Relaxed point defects in Hf2Ta4Sb5Te2Rh5Os2 (C2)

Each is one defect in a periodic cell, named by the atoms that it adds and removes. Nearby atoms may have rearranged, and its site needn't be the most stable one. Unless it was free, the lattice is the bulk crystal's, which may come from another functional.

One interstitial He atom (HeHf2Os2Rh5Sb5Ta4Te2), relaxed in r2SCAN with the lattice free:
21
Lattice="0 6.2309 0.0001 6.9139 -3.1154 -0.0006 15.2221 -12.4618 -9.7203" pbc="T T T"
Rh 19.879 -11.108 -8.988
Te 17.772 -12.543 -8.442
Hf 17.913 -9.41 -8.387
Rh 15.849 -10.854 -7.511
Sb 13.793 -6.264 -7.074
Ta 13.777 -9.375 -7.016
Os 11.726 -4.617 -6.272
Sb 9.632 -6.158 -5.601
Ta 9.628 -3.065 -5.57
Rh 14.479 -7.762 -4.926
Ta 12.416 -6.18 -4.281
Sb 12.413 -3.043 -4.25
Os 10.319 -1.502 -3.578
Sb 8.251 -3.149 -2.776
Ta 8.268 -0.029 -2.835
Rh 6.196 -1.507 -2.341
Hf 4.132 -0.064 -1.464
Te 4.274 3.034 -1.41
Rh 2.167 4.469 -0.863
Sb 6.869 -0.077 -0.066
He 6.866 3.057 -0.057
